Relaxed structures: P42/mnm RuO2(100) on P63/mmc MoTe2(0001)

4 cells of RuO2(100) on 5 of MoTe2(0001), with [001] along [1-100]; the film is strained by −0.8% and −1.3% in the plane and +1.2% along its normal. The learned potential PET-MAD placed the film on the substrate, for up to three pairs of terminations. DFT then relaxed up to 6 Å on each side of the interface, with the rest of the substrate held and the rest of the film rigid, and the same atoms of each slab alone.

The interface (20 Mo, 48 O, 24 Ru and 40 Te atoms), relaxed in r2SCAN+rVV10:
132
Lattice="0 6.1415 0 -8.8645 -3.0708 0 0 0 53.76" pbc="T T F"
Te -7.097 -2.047 6.56
Te -5.324 1.024 6.56
Te -1.778 1.024 6.56
Te -3.551 4.094 6.56
Te -0.005 4.094 6.56
Mo -5.326 -1.023 8.349
Mo -7.099 2.048 8.349
Mo -3.553 2.048 8.349
Mo -0.007 2.048 8.349
Mo -1.78 5.119 8.349
Te -7.098 -2.047 10.143
Te -5.325 1.024 10.143
Te -1.779 1.024 10.143
Te -3.552 4.094 10.143
Te -0.006 4.094 10.143
Te -5.319 -1.024 13.621
Te -7.092 2.047 13.621
Te -3.546 2.047 13.621
Te 0 2.047 13.621
Te -1.773 5.118 13.621
Mo -7.092 -2.047 15.416
Mo -5.319 1.024 15.416
Mo -1.773 1.024 15.416
Mo -3.546 4.094 15.416
Mo 0 4.094 15.416
Te -5.319 -1.024 17.212
Te -7.092 2.047 17.212
Te -3.546 2.047 17.212
Te 0 2.047 17.212
Te -1.773 5.118 17.212
Te -7.092 -2.047 20.741
Te -5.319 1.024 20.741
Te -1.773 1.024 20.741
Te -3.546 4.094 20.741
Te 0 4.094 20.741
Mo -5.319 -1.024 22.536
Mo -7.092 2.047 22.536
Mo -3.546 2.047 22.536
Mo 0 2.047 22.536
Mo -1.773 5.118 22.536
Te -7.092 -2.047 24.331
Te -5.319 1.024 24.331
Te -1.773 1.024 24.331
Te -3.546 4.094 24.331
Te 0 4.094 24.331
Te -8.859 -1.048 27.811
Te -5.318 -1.037 27.812
Te -7.087 2.028 27.808
Te -3.544 2.015 27.796
Te -1.764 5.105 27.808
Mo -7.089 -2.074 29.604
Mo -8.855 0.996 29.597
Mo -5.314 1.021 29.609
Mo -1.777 1.02 29.607
Mo -3.539 4.052 29.579
Te -8.845 -1.047 31.405
Te -5.287 -1.044 31.359
Te -7.11 2.026 31.406
Te -3.547 2.03 31.426
Te -1.786 5.096 31.351
O -5.914 0.499 33.995
O -1.47 0.473 34.001
O -5.918 3.53 34
O -1.459 3.555 33.992
Ru -5.307 -1.056 34.936
Ru -5.301 2.014 34.946
Ru -0.858 2.014 34.927
Ru -0.868 5.085 34.962
O -8.733 -2.594 35.763
O -8.732 0.479 35.762
O -4.304 0.473 35.755
O -4.304 3.554 35.755
O -6.556 -1.059 36.337
O -6.546 2.013 36.346
O -2.117 2.012 36.326
O -2.125 5.083 36.344
Ru -7.435 0.477 37.199
Ru -3.006 0.479 37.194
Ru -7.436 3.547 37.199
Ru -3.005 3.545 37.194
O -8.325 -1.059 38.072
O -3.892 -1.06 38.07
O -8.325 2.011 38.074
O -3.896 2.011 38.069
O -6.109 0.475 38.592
O -1.679 0.476 38.59
O -6.11 3.546 38.593
O -1.679 3.544 38.59
Ru -5.244 -1.06 39.471
Ru -5.245 2.011 39.471
Ru -0.814 2.011 39.47
Ru -0.815 5.082 39.471
O -8.818 -2.596 40.367
O -8.818 0.475 40.367
O -4.386 0.475 40.367
O -4.386 3.546 40.367
O -6.604 -1.057 40.818
O -6.604 2.014 40.818
O -2.172 2.014 40.818
O -2.172 5.085 40.818
Ru -7.443 0.468 41.725
Ru -3.011 0.468 41.725
Ru -7.443 3.539 41.725
Ru -3.011 3.539 41.725
O -8.301 -1.067 42.606
O -3.869 -1.067 42.606
O -8.301 2.004 42.606
O -3.869 2.004 42.606
O -6.085 0.471 43.109
O -1.653 0.471 43.109
O -6.085 3.542 43.109
O -1.653 3.542 43.109
Ru -5.215 -1.064 43.996
Ru -5.215 2.007 43.996
Ru -0.783 2.007 43.996
Ru -0.783 5.078 43.996
O -8.777 -2.599 44.877
O -8.777 0.471 44.877
O -4.344 0.471 44.877
O -4.344 3.542 44.877
O -6.535 -1.066 45.412
O -6.535 2.005 45.412
O -2.103 2.005 45.412
O -2.103 5.075 45.412
Ru -7.51 0.467 46.266
Ru -3.078 0.467 46.266
Ru -7.51 3.537 46.266
Ru -3.078 3.537 46.266
O -8.083 -1.069 47.207
O -3.651 -1.069 47.207
O -8.083 2.002 47.207
O -3.651 2.002 47.207

The strained slab of P42/mnm RuO2(100) alone (48 O and 24 Ru atoms), relaxed in r2SCAN+rVV10:
72
Lattice="0 6.1415 0 -8.8645 -3.0708 0 0 0 26.88" pbc="T T F"
O -5.844 0.467 6.811
O -1.412 0.467 6.811
O -5.844 3.537 6.811
O -1.412 3.537 6.811
Ru -5.302 -1.068 7.775
Ru -5.302 2.003 7.775
Ru -0.87 2.003 7.775
Ru -0.87 5.074 7.775
O -8.752 -2.603 8.623
O -8.752 0.467 8.623
O -4.319 0.467 8.623
O -4.319 3.538 8.623
O -6.565 -1.068 9.169
O -6.565 2.003 9.169
O -2.133 2.003 9.169
O -2.133 5.074 9.169
Ru -7.441 0.468 10.043
Ru -3.009 0.468 10.043
Ru -7.441 3.538 10.043
Ru -3.009 3.538 10.043
O -8.323 -1.068 10.922
O -3.891 -1.068 10.922
O -8.323 2.003 10.922
O -3.891 2.003 10.922
O -6.109 0.467 11.431
O -1.677 0.467 11.431
O -6.109 3.538 11.431
O -1.677 3.538 11.431
Ru -5.248 -1.067 12.317
Ru -5.248 2.004 12.317
Ru -0.816 2.003 12.317
Ru -0.816 5.074 12.317
O -8.821 -2.604 13.212
O -8.821 0.467 13.212
O -4.388 0.467 13.212
O -4.388 3.538 13.212
O -6.607 -1.065 13.664
O -6.607 2.006 13.664
O -2.174 2.006 13.664
O -2.174 5.077 13.664
Ru -7.446 0.461 14.571
Ru -3.014 0.461 14.571
Ru -7.446 3.531 14.571
Ru -3.014 3.531 14.571
O -8.304 -1.075 15.451
O -3.872 -1.075 15.451
O -8.304 1.996 15.451
O -3.872 1.996 15.451
O -6.087 0.464 15.954
O -1.655 0.464 15.954
O -6.087 3.534 15.954
O -1.655 3.534 15.954
Ru -5.218 -1.072 16.841
Ru -5.218 1.999 16.841
Ru -0.786 1.999 16.841
Ru -0.786 5.07 16.841
O -8.779 -2.607 17.722
O -8.779 0.464 17.722
O -4.347 0.464 17.722
O -4.347 3.534 17.722
O -6.538 -1.074 18.258
O -6.538 1.997 18.258
O -2.105 1.997 18.258
O -2.105 5.068 18.258
Ru -7.513 0.459 19.111
Ru -3.081 0.459 19.111
Ru -7.513 3.53 19.111
Ru -3.081 3.53 19.111
O -8.086 -1.077 20.052
O -3.654 -1.077 20.052
O -8.086 1.994 20.052
O -3.654 1.994 20.052
